Relaxed structures from a DFT study of Al(Me-amd)(CH3) adsorbed on Al-terminated θ-CuAl2(001)

They can include metastable forms and reference structures, such as a clean host or a free molecule. Learned potentials proposed many of the starting structures, and made any amorphous part.

A slab (Al65C5Cu24H12N2), relaxed in rev-vdW-DF2 with the first 48 atoms held:
108
Lattice="12.0884 0 0 0 12.0884 0 0 0 25" pbc="T T F"
Al 3.979 0.957 6
Al 10.023 0.957 6
Al 0.957 2.065 6
Al 7.001 2.065 6
Al 5.088 3.979 6
Al 11.132 3.979 6
Al 2.065 5.088 6
Al 8.11 5.088 6
Al 3.979 7.001 6
Al 10.023 7.001 6
Al 0.957 8.11 6
Al 7.001 8.11 6
Al 5.088 10.023 6
Al 11.132 10.023 6
Al 2.065 11.132 6
Al 8.11 11.132 6
Cu 0 0 7.218
Cu 6.044 0 7.218
Cu 3.022 3.022 7.218
Cu 9.066 3.022 7.218
Cu 0 6.044 7.218
Cu 6.044 6.044 7.218
Cu 3.022 9.066 7.218
Cu 9.066 9.066 7.218
Al 2.065 0.957 8.435
Al 8.11 0.957 8.435
Al 5.088 2.065 8.435
Al 11.132 2.065 8.435
Al 0.957 3.979 8.435
Al 7.001 3.979 8.435
Al 3.979 5.088 8.435
Al 10.023 5.088 8.435
Al 2.065 7.001 8.435
Al 8.11 7.001 8.435
Al 5.088 8.11 8.435
Al 11.132 8.11 8.435
Al 0.957 10.023 8.435
Al 7.001 10.023 8.435
Al 3.979 11.132 8.435
Al 10.023 11.132 8.435
Cu 0 0 9.653
Cu 6.044 0 9.653
Cu 3.022 3.022 9.653
Cu 9.066 3.022 9.653
Cu 0 6.044 9.653
Cu 6.044 6.044 9.653
Cu 3.022 9.066 9.653
Cu 9.066 9.066 9.653
Al 3.941 0.915 10.747
Al 10.027 0.963 10.835
Al 0.961 2.095 10.85
Al 6.975 2.091 10.841
Al 11.136 3.972 10.816
Al 2.077 5.081 10.83
Al 8.115 5.083 10.816
Al 3.957 6.981 10.792
Al 10.012 6.976 10.822
Al 0.954 8.11 10.828
Al 7.008 8.108 10.812
Al 5.11 9.97 10.776
Al 11.153 10.013 10.812
Al 2.066 11.119 10.812
Al 8.159 11.126 10.808
Al 5.071 3.979 10.926
Cu 0.009 0.031 12.132
Cu 6.068 6.076 12.081
Cu 12.08 6.06 12.111
Cu 3.001 9.049 12.105
Cu 9.086 9.044 12.117
Cu 6.113 11.97 12.071
Cu 9.023 3.018 12.157
Cu 3.062 3.034 12.254
Al 5.109 1.783 13.021
Al 2.156 0.805 13.052
Al 8.205 0.841 13.061
Al 11.188 2.16 13.095
Al 6.95 4.025 13.124
Al 10.015 5.085 13.129
Al 2.108 6.928 13.082
Al 8.16 6.954 13.102
Al 5.078 8.124 13.095
Al 11.174 8.148 13.106
Al 6.994 9.914 13.105
Al 0.927 10.013 13.115
Al 4.029 11.052 13.078
Al 10.061 11.1 13.142
Al 0.932 4.05 13.17
Al 4.079 5.24 13.232
Al 3.341 3.019 14.83
N 5.171 2.244 14.874
C 5.834 3.625 14.906
N 4.618 4.533 14.977
H 4.905 0.357 15.741
H 6.59 0.923 15.795
C 5.538 1.245 15.89
H 7.642 3.09 15.962
H 3.588 6.048 15.998
H 5.352 6.264 16.007
C 6.803 3.794 16.068
H 7.233 4.806 16.058
C 4.546 5.512 16.076
H 1.414 1.944 16.22
C 2.204 2.686 16.407
H 1.709 3.616 16.73
H 5.37 1.61 16.915
H 6.343 3.63 17.058
H 4.588 5.036 17.068
H 2.818 2.323 17.248

A slab (Al65C5Cu24H12N2), relaxed in rev-vdW-DF2 with the first 48 atoms held:
108
Lattice="12.0884 0 0 0 12.0884 0 0 0 25" pbc="T T F"
Al 3.979 0.957 6
Al 10.023 0.957 6
Al 0.957 2.065 6
Al 7.001 2.065 6
Al 5.088 3.979 6
Al 11.132 3.979 6
Al 2.065 5.088 6
Al 8.11 5.088 6
Al 3.979 7.001 6
Al 10.023 7.001 6
Al 0.957 8.11 6
Al 7.001 8.11 6
Al 5.088 10.023 6
Al 11.132 10.023 6
Al 2.065 11.132 6
Al 8.11 11.132 6
Cu 0 0 7.218
Cu 6.044 0 7.218
Cu 3.022 3.022 7.218
Cu 9.066 3.022 7.218
Cu 0 6.044 7.218
Cu 6.044 6.044 7.218
Cu 3.022 9.066 7.218
Cu 9.066 9.066 7.218
Al 2.065 0.957 8.435
Al 8.11 0.957 8.435
Al 5.088 2.065 8.435
Al 11.132 2.065 8.435
Al 0.957 3.979 8.435
Al 7.001 3.979 8.435
Al 3.979 5.088 8.435
Al 10.023 5.088 8.435
Al 2.065 7.001 8.435
Al 8.11 7.001 8.435
Al 5.088 8.11 8.435
Al 11.132 8.11 8.435
Al 0.957 10.023 8.435
Al 7.001 10.023 8.435
Al 3.979 11.132 8.435
Al 10.023 11.132 8.435
Cu 0 0 9.653
Cu 6.044 0 9.653
Cu 3.022 3.022 9.653
Cu 9.066 3.022 9.653
Cu 0 6.044 9.653
Cu 6.044 6.044 9.653
Cu 3.022 9.066 9.653
Cu 9.066 9.066 9.653
Al 10.021 0.959 10.822
Al 0.948 2.074 10.789
Al 6.974 2.064 10.794
Al 5.086 3.952 10.794
Al 11.13 3.979 10.805
Al 2.092 5.116 10.797
Al 3.981 6.998 10.822
Al 10.028 7.006 10.844
Al 0.97 8.145 10.806
Al 7.001 8.108 10.805
Al 5.096 10.014 10.789
Al 11.167 10.036 10.806
Al 8.138 11.158 10.797
Al 3.954 0.931 10.934
Al 8.11 5.088 10.855
Al 2.057 11.123 10.929
Cu 0.008 0.022 12.137
Cu 3.017 3.017 12.108
Cu 9.022 3.033 12.136
Cu 6.055 6 12.136
Cu 0.003 6.102 12.126
Cu 3.044 9.074 12.136
Cu 9.124 9.07 12.125
Cu 6.04 12.083 12.108
Al 0.905 3.994 13.037
Al 11.366 8.344 13.04
Al 7.017 9.971 13.037
Al 8.101 0.94 13.119
Al 11.135 2.131 13.083
Al 6.762 3.74 13.051
Al 3.962 5.079 13.119
Al 10.003 5.124 13.117
Al 2.118 6.975 13.111
Al 8.146 6.981 13.118
Al 5.153 8.112 13.083
Al 9.997 11.185 13.11
Al 1.939 1.096 13.242
Al 4.12 11.004 13.241
Al 4.888 1.864 13.447
Al 1.154 10.219 13.486
N 2.486 1.121 15.138
N 4.145 11.549 15.138
C 4.019 0.994 15.165
H 2.215 3.188 15.646
Al 2.24 11.304 15.601
H 6.213 11.277 15.644
H 0.8 2.135 15.875
H 5.159 9.863 15.873
C 1.895 2.181 15.972
C 5.205 10.957 15.971
H 5.715 1.444 16.426
C 4.627 1.601 16.422
H 4.47 2.689 16.426
H 2.149 2.059 17.037
H 5.084 11.211 17.035
H 4.215 1.19 17.361
C 1.871 10.932 17.502
H 2.055 9.872 17.741
H 0.816 11.133 17.747
H 2.492 11.539 18.183

A slab (Al65C5Cu24H12N2), relaxed in rev-vdW-DF2 with the first 48 atoms held:
108
Lattice="12.0884 0 0 0 12.0884 0 0 0 25" pbc="T T F"
Al 3.979 0.957 6
Al 10.023 0.957 6
Al 0.957 2.065 6
Al 7.001 2.065 6
Al 5.088 3.979 6
Al 11.132 3.979 6
Al 2.065 5.088 6
Al 8.11 5.088 6
Al 3.979 7.001 6
Al 10.023 7.001 6
Al 0.957 8.11 6
Al 7.001 8.11 6
Al 5.088 10.023 6
Al 11.132 10.023 6
Al 2.065 11.132 6
Al 8.11 11.132 6
Cu 0 0 7.218
Cu 6.044 0 7.218
Cu 3.022 3.022 7.218
Cu 9.066 3.022 7.218
Cu 0 6.044 7.218
Cu 6.044 6.044 7.218
Cu 3.022 9.066 7.218
Cu 9.066 9.066 7.218
Al 2.065 0.957 8.435
Al 8.11 0.957 8.435
Al 5.088 2.065 8.435
Al 11.132 2.065 8.435
Al 0.957 3.979 8.435
Al 7.001 3.979 8.435
Al 3.979 5.088 8.435
Al 10.023 5.088 8.435
Al 2.065 7.001 8.435
Al 8.11 7.001 8.435
Al 5.088 8.11 8.435
Al 11.132 8.11 8.435
Al 0.957 10.023 8.435
Al 7.001 10.023 8.435
Al 3.979 11.132 8.435
Al 10.023 11.132 8.435
Cu 0 0 9.653
Cu 6.044 0 9.653
Cu 3.022 3.022 9.653
Cu 9.066 3.022 9.653
Cu 0 6.044 9.653
Cu 6.044 6.044 9.653
Cu 3.022 9.066 9.653
Cu 9.066 9.066 9.653
Al 3.96 0.982 10.849
Al 10.014 0.972 10.842
Al 0.957 2.084 10.828
Al 6.979 2.067 10.78
Al 5.09 3.972 10.805
Al 11.143 3.973 10.778
Al 8.131 5.077 10.846
Al 3.982 6.978 10.813
Al 10.04 6.98 10.826
Al 0.973 8.097 10.841
Al 6.986 8.136 10.815
Al 11.163 10.011 10.819
Al 2.073 11.161 10.771
Al 8.106 11.153 10.815
Al 2.082 5.082 10.857
Al 5.073 10.046 10.858
Cu 3.012 3.046 12.037
Cu 12.078 0.045 12.135
Cu 6.117 6.037 12.099
Cu 3.032 9.069 12.132
Cu 9.082 9.068 12.124
Cu 5.959 0.052 12.185
Cu 9.018 3.019 12.15
Cu 0.067 5.994 12.19
Al 11.235 2.277 13.024
Al 3.735 11.275 13.033
Al 8.08 0.924 13.125
Al 6.772 3.733 13.059
Al 10.064 5.064 13.147
Al 2.208 6.921 13.071
Al 8.216 6.941 13.09
Al 5.145 8.111 13.115
Al 11.216 8.165 13.092
Al 6.968 10.014 13.108
Al 0.967 10.07 13.129
Al 9.97 11.182 13.089
Al 4.191 5.056 13.223
Al 1.888 1.143 13.352
Al 1.195 3.996 13.436
Al 4.714 2.002 13.486
C 2.255 2.009 15.205
N 3.799 2.092 15.263
N 1.837 3.497 15.254
Al 3.706 4.042 15.522
H 4.364 0.197 16.1
H 0.559 1.171 16.234
H 5.569 1.5 16.229
H 11.978 3.43 16.165
H 0.735 4.995 16.231
H 1.994 0.141 16.252
C 1.655 1.185 16.331
C 4.49 1.278 16.284
C 0.877 3.904 16.304
H 1.901 1.544 17.346
H 4.155 1.504 17.307
H 1.237 3.681 17.32
C 4.18 4.683 17.326
H 5.274 4.711 17.459
H 3.812 5.707 17.495
H 3.766 4.045 18.125

A slab (Al65C5Cu24H12N2), relaxed in rev-vdW-DF2 with the first 48 atoms held:
108
Lattice="12.0884 0 0 0 12.0884 0 0 0 25" pbc="T T F"
Al 3.979 0.957 6
Al 10.023 0.957 6
Al 0.957 2.065 6
Al 7.001 2.065 6
Al 5.088 3.979 6
Al 11.132 3.979 6
Al 2.065 5.088 6
Al 8.11 5.088 6
Al 3.979 7.001 6
Al 10.023 7.001 6
Al 0.957 8.11 6
Al 7.001 8.11 6
Al 5.088 10.023 6
Al 11.132 10.023 6
Al 2.065 11.132 6
Al 8.11 11.132 6
Cu 0 0 7.218
Cu 6.044 0 7.218
Cu 3.022 3.022 7.218
Cu 9.066 3.022 7.218
Cu 0 6.044 7.218
Cu 6.044 6.044 7.218
Cu 3.022 9.066 7.218
Cu 9.066 9.066 7.218
Al 2.065 0.957 8.435
Al 8.11 0.957 8.435
Al 5.088 2.065 8.435
Al 11.132 2.065 8.435
Al 0.957 3.979 8.435
Al 7.001 3.979 8.435
Al 3.979 5.088 8.435
Al 10.023 5.088 8.435
Al 2.065 7.001 8.435
Al 8.11 7.001 8.435
Al 5.088 8.11 8.435
Al 11.132 8.11 8.435
Al 0.957 10.023 8.435
Al 7.001 10.023 8.435
Al 3.979 11.132 8.435
Al 10.023 11.132 8.435
Cu 0 0 9.653
Cu 6.044 0 9.653
Cu 3.022 3.022 9.653
Cu 9.066 3.022 9.653
Cu 0 6.044 9.653
Cu 6.044 6.044 9.653
Cu 3.022 9.066 9.653
Cu 9.066 9.066 9.653
Al 3.992 0.933 10.825
Al 10.011 0.949 10.801
Al 0.951 2.084 10.827
Al 6.992 2.079 10.789
Al 5.094 3.973 10.822
Al 11.134 3.976 10.836
Al 2.067 5.085 10.819
Al 8.114 5.125 10.77
Al 3.955 6.986 10.796
Al 10.001 7 10.775
Al 0.916 8.145 10.773
Al 5.117 9.994 10.774
Al 2.09 11.144 10.807
Al 7.02 8.105 10.88
Al 11.088 10.062 10.882
Al 8.132 11.11 10.906
Cu 0.061 0.041 12.108
Cu 3.036 3.006 12.132
Cu 9.075 3.109 12.095
Cu 12.068 5.998 12.111
Cu 6.035 6.067 12.132
Cu 2.96 9.071 12.09
Cu 6.09 12.069 12.147
Cu 9.047 9.055 12.231
Al 9.827 5.3 13.04
Al 11.238 8.06 13.049
Al 5.039 8.184 13.024
Al 2.22 0.846 13.078
Al 8.145 1.052 13.055
Al 5.14 2.087 13.11
Al 11.12 2.1 13.127
Al 0.923 3.911 13.109
Al 6.969 3.971 13.056
Al 3.92 5.135 13.092
Al 2.051 6.982 13.089
Al 0.899 10.023 13.105
Al 4.063 11.032 13.166
Al 6.923 10.002 13.251
Al 10.14 11.403 13.255
Al 7.93 7.121 13.425
Al 9.517 9.461 14.769
N 7.319 7.474 15.312
N 7.539 9.793 15.29
H 7.485 5.405 15.56
H 7.936 11.83 15.572
C 7.055 8.636 15.88
H 5.872 6.037 15.961
C 6.954 6.246 16.028
C 7.341 11.044 16.058
H 6.286 11.366 16.05
C 10.226 8.644 16.443
H 10.014 7.564 16.502
H 11.316 8.776 16.503
H 7.257 6.29 17.085
C 6.248 8.727 17.141
H 5.613 9.622 17.128
H 7.687 10.944 17.098
H 5.606 7.85 17.268
H 9.779 9.129 17.33
H 6.906 8.801 18.024
